Relaxed structures from a DFT study of NiI adsorbed on Si-terminated NiSi2(111)

They can include metastable forms and reference structures, such as a clean host or a free molecule. Learned potentials proposed many of the starting structures, and made any amorphous part.

A slab (INi37Si72), relaxed in rev-vdW-DF2 with the first 54 atoms held:
110
Lattice="11.5344 0 0 -5.7672 9.9891 0 0 0 27.5" pbc="T T F"
Si 0 2.22 6
Si 3.845 2.22 6
Si 7.69 2.22 6
Si -1.922 5.55 6
Si 1.922 5.55 6
Si 5.767 5.55 6
Si -3.845 8.879 6
Si 0 8.879 6
Si 3.845 8.879 6
Ni 1.922 1.11 6.785
Ni 5.767 1.11 6.785
Ni 9.612 1.11 6.785
Ni 0 4.44 6.785
Ni 3.845 4.44 6.785
Ni 7.69 4.44 6.785
Ni -1.922 7.769 6.785
Ni 1.922 7.769 6.785
Ni 5.767 7.769 6.785
Si 0 0 7.57
Si 3.845 0 7.57
Si 7.69 0 7.57
Si -1.922 3.33 7.57
Si 1.922 3.33 7.57
Si 5.767 3.33 7.57
Si -3.845 6.659 7.57
Si 0 6.659 7.57
Si 3.845 6.659 7.57
Si 1.922 1.11 9.139
Si 5.767 1.11 9.139
Si 9.612 1.11 9.139
Si 0 4.44 9.139
Si 3.845 4.44 9.139
Si 7.69 4.44 9.139
Si -1.922 7.769 9.139
Si 1.922 7.769 9.139
Si 5.767 7.769 9.139
Ni 0 0 9.924
Ni 3.845 0 9.924
Ni 7.69 0 9.924
Ni -1.922 3.33 9.924
Ni 1.922 3.33 9.924
Ni 5.767 3.33 9.924
Ni -3.845 6.659 9.924
Ni 0 6.659 9.924
Ni 3.845 6.659 9.924
Si 0 2.22 10.709
Si 3.845 2.22 10.709
Si 7.69 2.22 10.709
Si -1.922 5.55 10.709
Si 1.922 5.55 10.709
Si 5.767 5.55 10.709
Si -3.845 8.879 10.709
Si 0 8.879 10.709
Si 3.845 8.879 10.709
Si -1.883 3.312 12.276
Si 1.95 3.31 12.275
Si 5.8 3.297 12.268
Si -3.802 6.647 12.264
Si 3.866 6.648 12.263
Si 0.035 6.652 12.275
Si -5.733 9.974 12.278
Si -1.886 9.966 12.28
Si 1.955 9.969 12.28
Ni 5.8 5.533 13.001
Ni 0.035 2.201 13.07
Ni 3.88 2.197 13.059
Ni 7.727 2.202 13.06
Ni -1.883 5.539 13.064
Ni 1.956 5.535 13.064
Ni -3.808 8.852 13.071
Ni 0.039 8.866 13.098
Ni 3.881 8.854 13.071
Si 3.88 4.418 13.833
Si 7.732 4.42 13.831
Si 1.96 1.086 13.857
Si 5.807 1.103 13.887
Si 9.65 1.087 13.856
Si 0.038 4.421 13.857
Si -1.882 7.75 13.888
Si 1.962 7.747 13.887
Si 5.806 7.747 13.854
Si 5.823 5.507 15.276
Si 0.058 2.193 15.456
Si 3.891 2.178 15.453
Si 7.757 2.176 15.451
Si -1.869 5.522 15.45
Si 1.982 5.523 15.451
Si -3.782 8.83 15.459
Si 3.894 8.833 15.457
Si 0.056 8.852 15.484
Ni 3.901 4.404 16.117
Ni 7.747 4.403 16.114
Ni 1.975 1.066 16.162
Ni 5.825 1.084 16.205
Ni 9.674 1.067 16.162
Ni 0.058 4.41 16.16
Ni -1.862 7.736 16.216
Ni 1.976 7.736 16.213
Ni 5.822 7.727 16.154
Si -1.875 3.303 16.9
Si 1.986 3.302 16.904
Si 0.056 6.611 16.905
Si -5.713 9.957 16.882
Si -1.87 9.967 16.921
Si 1.984 9.967 16.921
Si 5.824 3.274 16.97
Si -3.758 6.64 16.968
Si 3.868 6.641 16.971
Ni 5.821 5.561 17.508
I 5.811 3.936 19.578

A slab (INi37Si72), relaxed in rev-vdW-DF2 with the first 54 atoms held:
110
Lattice="11.5344 0 0 -5.7672 9.9891 0 0 0 27.5" pbc="T T F"
Si 0 2.22 6
Si 3.845 2.22 6
Si 7.69 2.22 6
Si -1.922 5.55 6
Si 1.922 5.55 6
Si 5.767 5.55 6
Si -3.845 8.879 6
Si 0 8.879 6
Si 3.845 8.879 6
Ni 1.922 1.11 6.785
Ni 5.767 1.11 6.785
Ni 9.612 1.11 6.785
Ni 0 4.44 6.785
Ni 3.845 4.44 6.785
Ni 7.69 4.44 6.785
Ni -1.922 7.769 6.785
Ni 1.922 7.769 6.785
Ni 5.767 7.769 6.785
Si 0 0 7.57
Si 3.845 0 7.57
Si 7.69 0 7.57
Si -1.922 3.33 7.57
Si 1.922 3.33 7.57
Si 5.767 3.33 7.57
Si -3.845 6.659 7.57
Si 0 6.659 7.57
Si 3.845 6.659 7.57
Si 1.922 1.11 9.139
Si 5.767 1.11 9.139
Si 9.612 1.11 9.139
Si 0 4.44 9.139
Si 3.845 4.44 9.139
Si 7.69 4.44 9.139
Si -1.922 7.769 9.139
Si 1.922 7.769 9.139
Si 5.767 7.769 9.139
Ni 0 0 9.924
Ni 3.845 0 9.924
Ni 7.69 0 9.924
Ni -1.922 3.33 9.924
Ni 1.922 3.33 9.924
Ni 5.767 3.33 9.924
Ni -3.845 6.659 9.924
Ni 0 6.659 9.924
Ni 3.845 6.659 9.924
Si 0 2.22 10.709
Si 3.845 2.22 10.709
Si 7.69 2.22 10.709
Si -1.922 5.55 10.709
Si 1.922 5.55 10.709
Si 5.767 5.55 10.709
Si -3.845 8.879 10.709
Si 0 8.879 10.709
Si 3.845 8.879 10.709
Si -1.893 3.313 12.282
Si 1.953 3.294 12.269
Si 5.8 3.313 12.283
Si -3.814 6.639 12.283
Si 0.021 6.637 12.272
Si 3.885 6.636 12.272
Si -5.722 9.98 12.269
Si -1.907 9.98 12.268
Si 1.952 9.982 12.272
Ni 1.954 5.496 13.025
Ni 0.001 8.879 13.027
Ni 3.907 8.878 13.025
Ni 0.028 2.204 13.085
Ni 3.883 2.204 13.084
Ni 7.723 2.199 13.076
Ni -1.888 5.531 13.076
Ni 5.8 5.531 13.075
Ni -3.812 8.854 13.084
Si 1.955 7.75 13.681
Si 1.957 1.09 13.872
Si 5.804 1.089 13.883
Si 9.645 1.088 13.883
Si 0.036 4.422 13.883
Si 3.88 4.422 13.879
Si 7.725 4.419 13.879
Si -1.886 7.748 13.883
Si 5.8 7.748 13.879
Si 1.975 5.498 15.399
Si 0.033 8.86 15.402
Si 3.916 8.859 15.399
Si 0.043 2.195 15.476
Si 3.908 2.196 15.475
Si 7.743 2.183 15.479
Si -1.864 5.521 15.479
Si 5.814 5.522 15.479
Si -3.793 8.836 15.475
Ni 1.974 7.74 15.864
Ni 1.976 1.079 16.173
Ni 5.837 1.063 16.205
Ni 9.649 1.061 16.205
Ni 0.06 4.432 16.205
Ni 3.891 4.432 16.201
Ni 7.743 4.409 16.175
Ni -1.847 7.732 16.205
Ni 5.797 7.733 16.201
Si -1.87 3.299 16.914
Si 1.974 3.31 16.907
Si 5.817 3.299 16.914
Si -3.793 6.631 16.914
Si -5.724 9.954 16.907
Si -1.862 9.954 16.907
Si 0.187 6.709 16.971
Si 3.759 6.709 16.968
Si 1.972 9.802 16.971
Ni 1.97 7.741 18.235
I 1.96 7.738 20.602
